Relaxed surfaces of Si7C (P-43m)

Miller indices refer to the conventional cell with roughly a = 5.2 Å. A slab's termination, or an adsorbate's site, needn't be the most stable one. Unless it was free, the lattice is the bulk crystal's, which may come from another functional.

A (100) slab with O added as an adsorbate (4 C, 1 O and 28 Si atoms), relaxed in RPBE with the first 22 atoms held:
33
Lattice="5.2258 0 0 0 10.4515 0 0 0 24.1715" pbc="T T F"
Si 2.55 9.929 5.666
Si 1.095 8.064 6.27
Si 3.819 4.599 6.827
Si 1.52 5.942 7.204
Si 4.404 9.304 7.151
Si 1.571 0.809 7.317
Si 2.648 2.784 8.029
Si 2.755 7.992 8.194
C 0.081 0.101 8.346
C 5.211 5.248 8.3
Si 4.033 1.258 9.347
Si 1.109 4.021 9.393
Si 4.06 6.381 9.408
Si 1.245 9.318 9.45
Si 2.554 5.256 10.808
Si 0.023 7.85 10.802
Si 2.672 0.031 10.863
Si 5.202 2.624 10.869
Si 3.981 4.092 12.221
Si 1.166 1.156 12.264
Si 1.193 6.484 12.324
Si 4.116 9.247 12.278
C 5.165 5.322 13.321
C 0.11 10.396 13.329
Si 2.51 2.745 13.49
Si 2.594 7.858 13.65
Si 3.706 5.939 14.441
Si 0.889 4.076 14.481
Si 1.312 9.597 14.738
Si 4.401 0.449 14.977
O 2.786 10.408 15.128
Si 4.18 2.814 15.231
Si 2.745 4.588 16.072

A (100) slab with CO added as an adsorbate (5 C, 1 O and 28 Si atoms), relaxed in RPBE with the first 22 atoms held:
34
Lattice="5.2258 0 0 0 10.4515 0 0 0 24.1715" pbc="T T F"
Si 2.55 9.929 5.666
Si 1.095 8.064 6.27
Si 3.819 4.599 6.827
Si 1.52 5.942 7.204
Si 4.404 9.304 7.151
Si 1.571 0.809 7.317
Si 2.648 2.784 8.029
Si 2.755 7.992 8.194
C 0.081 0.101 8.346
C 5.211 5.248 8.3
Si 4.033 1.258 9.347
Si 1.109 4.021 9.393
Si 4.06 6.381 9.408
Si 1.245 9.318 9.45
Si 2.554 5.256 10.808
Si 0.023 7.85 10.802
Si 2.672 0.031 10.863
Si 5.202 2.624 10.869
Si 3.981 4.092 12.221
Si 1.166 1.156 12.264
Si 1.193 6.484 12.324
Si 4.116 9.247 12.278
C 5.151 5.317 13.319
C 0.088 10.413 13.361
Si 2.484 2.757 13.484
Si 2.639 7.881 13.644
Si 3.68 5.927 14.42
Si 0.826 4.046 14.479
Si 1.541 9.782 14.596
Si 4.043 0.4 14.836
Si 4.112 2.762 15.272
Si 2.684 4.574 16.033
C 0.1 9.843 16.059
O 0.065 9.466 17.192

A (100) slab with CO added as an adsorbate (5 C, 1 O and 28 Si atoms), relaxed in RPBE with the first 22 atoms held:
34
Lattice="5.2258 0 0 0 10.4515 0 0 0 24.1715" pbc="T T F"
Si 2.55 9.929 5.666
Si 1.095 8.064 6.27
Si 3.819 4.599 6.827
Si 1.52 5.942 7.204
Si 4.404 9.304 7.151
Si 1.571 0.809 7.317
Si 2.648 2.784 8.029
Si 2.755 7.992 8.194
C 0.081 0.101 8.346
C 5.211 5.248 8.3
Si 4.033 1.258 9.347
Si 1.109 4.021 9.393
Si 4.06 6.381 9.408
Si 1.245 9.318 9.45
Si 2.554 5.256 10.808
Si 0.023 7.85 10.802
Si 2.672 0.031 10.863
Si 5.202 2.624 10.869
Si 3.981 4.092 12.221
Si 1.166 1.156 12.264
Si 1.193 6.484 12.324
Si 4.116 9.247 12.278
C 5.199 0.002 13.299
C 0.049 5.278 13.359
Si 2.558 2.673 13.514
Si 2.599 7.9 13.701
Si 3.768 0.825 14.394
Si 3.838 5.983 14.458
Si 1.485 10.06 14.506
Si 1.168 4.201 14.638
Si 4.658 3.029 15.69
C 4.919 1.222 15.794
O 0.872 0.488 15.911
Si 3.007 4.754 16.229

A (100) slab with CO added as an adsorbate (5 C, 1 O and 28 Si atoms), relaxed in RPBE with the first 22 atoms held:
34
Lattice="5.2258 0 0 0 10.4515 0 0 0 24.1715" pbc="T T F"
Si 2.55 9.929 5.666
Si 1.095 8.064 6.27
Si 3.819 4.599 6.827
Si 1.52 5.942 7.204
Si 4.404 9.304 7.151
Si 1.571 0.809 7.317
Si 2.648 2.784 8.029
Si 2.755 7.992 8.194
C 0.081 0.101 8.346
C 5.211 5.248 8.3
Si 4.033 1.258 9.347
Si 1.109 4.021 9.393
Si 4.06 6.381 9.408
Si 1.245 9.318 9.45
Si 2.554 5.256 10.808
Si 0.023 7.85 10.802
Si 2.672 0.031 10.863
Si 5.202 2.624 10.869
Si 3.981 4.092 12.221
Si 1.166 1.156 12.264
Si 1.193 6.484 12.324
Si 4.116 9.247 12.278
C 5.141 5.306 13.322
C 0.022 0.024 13.377
Si 2.467 2.754 13.461
Si 2.572 7.991 13.642
Si 3.712 0.735 14.47
Si 0.826 4.048 14.53
Si 3.796 6.079 14.495
Si 1.452 9.851 14.831
Si 4.114 2.858 15.405
C 4.715 6.82 16.017
Si 2.616 4.686 16.101
O 5.019 7.336 17.002

A (100) slab with CO added as an adsorbate (5 C, 1 O and 28 Si atoms), relaxed in RPBE with the first 22 atoms held:
34
Lattice="5.2258 0 0 0 10.4515 0 0 0 24.1715" pbc="T T F"
Si 2.55 9.929 5.666
Si 1.095 8.064 6.27
Si 3.819 4.599 6.827
Si 1.52 5.942 7.204
Si 4.404 9.304 7.151
Si 1.571 0.809 7.317
Si 2.648 2.784 8.029
Si 2.755 7.992 8.194
C 0.081 0.101 8.346
C 5.211 5.248 8.3
Si 4.033 1.258 9.347
Si 1.109 4.021 9.393
Si 4.06 6.381 9.408
Si 1.245 9.318 9.45
Si 2.554 5.256 10.808
Si 0.023 7.85 10.802
Si 2.672 0.031 10.863
Si 5.202 2.624 10.869
Si 3.981 4.092 12.221
Si 1.166 1.156 12.264
Si 1.193 6.484 12.324
Si 4.116 9.247 12.278
C 0.029 0.028 13.383
Si 2.515 2.648 13.432
C 5.217 5.286 13.368
Si 2.6 7.991 13.646
Si 3.761 6.052 14.384
Si 3.73 0.81 14.479
Si 1.002 4.065 14.564
Si 1.407 9.823 14.854
Si 4.331 2.907 15.587
Si 2.814 4.778 16.078
C 4.98 2.602 17.348
O 5.215 2.211 18.408

A (100) slab (4 C and 28 Si atoms), relaxed in RPBE with the first 22 atoms held:
32
Lattice="5.2258 0 0 0 10.4515 0 0 0 24.1715" pbc="T T F"
Si 2.55 9.929 5.666
Si 1.095 8.064 6.27
Si 3.819 4.599 6.827
Si 1.52 5.942 7.204
Si 4.404 9.304 7.151
Si 1.571 0.809 7.317
Si 2.648 2.784 8.029
Si 2.755 7.992 8.194
C 0.081 0.101 8.346
C 5.211 5.248 8.3
Si 4.033 1.258 9.347
Si 1.109 4.021 9.393
Si 4.06 6.381 9.408
Si 1.245 9.318 9.45
Si 2.554 5.256 10.808
Si 0.023 7.85 10.802
Si 2.672 0.031 10.863
Si 5.202 2.624 10.869
Si 3.981 4.092 12.221
Si 1.166 1.156 12.264
Si 1.193 6.484 12.324
Si 4.116 9.247 12.278
C 5.144 5.326 13.329
C 0.014 0.025 13.374
Si 2.472 2.762 13.476
Si 2.577 8.011 13.642
Si 3.659 6.038 14.358
Si 3.706 0.717 14.473
Si 0.824 4.075 14.522
Si 1.41 9.827 14.848
Si 4.129 2.842 15.399
Si 2.677 4.706 16.003

A (100) slab with N added as an adsorbate (4 C, 1 N and 28 Si atoms, net moment 1 μB), relaxed in RPBE with the first 22 atoms held:
33
Lattice="5.2258 0 0 0 10.4515 0 0 0 24.1715" pbc="T T F"
Si 2.55 9.929 5.666
Si 1.095 8.064 6.27
Si 3.819 4.599 6.827
Si 1.52 5.942 7.204
Si 4.404 9.304 7.151
Si 1.571 0.809 7.317
Si 2.648 2.784 8.029
Si 2.755 7.992 8.194
C 0.081 0.101 8.346
C 5.211 5.248 8.3
Si 4.033 1.258 9.347
Si 1.109 4.021 9.393
Si 4.06 6.381 9.408
Si 1.245 9.318 9.45
Si 2.554 5.256 10.808
Si 0.023 7.85 10.802
Si 2.672 0.031 10.863
Si 5.202 2.624 10.869
Si 3.981 4.092 12.221
Si 1.166 1.156 12.264
Si 1.193 6.484 12.324
Si 4.116 9.247 12.278
C 5.192 5.313 13.322
C 0.012 -0.001 13.397
Si 2.531 2.749 13.5
Si 2.631 7.863 13.6
Si 3.714 5.952 14.393
Si 0.93 4.106 14.519
Si 3.955 0.839 14.623
Si 1.296 9.535 14.66
N 2.582 0.06 15.104
Si 4.267 2.955 15.45
Si 2.736 4.712 16.102

A (100) slab with H added as an adsorbate (4 C, 1 H and 28 Si atoms, net moment 0.5 μB), relaxed in RPBE with the first 22 atoms held:
33
Lattice="5.2258 0 0 0 10.4515 0 0 0 24.1715" pbc="T T F"
Si 2.55 9.929 5.666
Si 1.095 8.064 6.27
Si 3.819 4.599 6.827
Si 1.52 5.942 7.204
Si 4.404 9.304 7.151
Si 1.571 0.809 7.317
Si 2.648 2.784 8.029
Si 2.755 7.992 8.194
C 0.081 0.101 8.346
C 5.211 5.248 8.3
Si 4.033 1.258 9.347
Si 1.109 4.021 9.393
Si 4.06 6.381 9.408
Si 1.245 9.318 9.45
Si 2.554 5.256 10.808
Si 0.023 7.85 10.802
Si 2.672 0.031 10.863
Si 5.202 2.624 10.869
Si 3.981 4.092 12.221
Si 1.166 1.156 12.264
Si 1.193 6.484 12.324
Si 4.116 9.247 12.278
C 5.115 5.302 13.294
C 0.038 0.008 13.363
Si 2.562 2.795 13.561
Si 2.604 7.935 13.638
Si 3.681 0.664 14.383
Si 0.679 3.979 14.474
Si 3.972 6.215 14.596
Si 1.478 9.794 14.808
Si 4.168 2.68 15.52
Si 2.622 4.528 15.744
H 4.898 6.747 15.66

A (100) slab with H added as an adsorbate (4 C, 1 H and 28 Si atoms), relaxed in RPBE with the first 22 atoms held:
33
Lattice="5.2258 0 0 0 10.4515 0 0 0 24.1715" pbc="T T F"
Si 2.55 9.929 5.666
Si 1.095 8.064 6.27
Si 3.819 4.599 6.827
Si 1.52 5.942 7.204
Si 4.404 9.304 7.151
Si 1.571 0.809 7.317
Si 2.648 2.784 8.029
Si 2.755 7.992 8.194
C 0.081 0.101 8.346
C 5.211 5.248 8.3
Si 4.033 1.258 9.347
Si 1.109 4.021 9.393
Si 4.06 6.381 9.408
Si 1.245 9.318 9.45
Si 2.554 5.256 10.808
Si 0.023 7.85 10.802
Si 2.672 0.031 10.863
Si 5.202 2.624 10.869
Si 3.981 4.092 12.221
Si 1.166 1.156 12.264
Si 1.193 6.484 12.324
Si 4.116 9.247 12.278
C 5.184 5.287 13.33
C 0.035 0.01 13.419
Si 2.508 2.717 13.482
Si 2.658 7.895 13.625
Si 3.674 5.91 14.377
Si 3.756 0.712 14.543
Si 0.88 4.051 14.53
Si 1.587 9.801 14.544
Si 4.164 2.861 15.438
H 1.124 9.77 15.973
Si 2.692 4.667 16.099
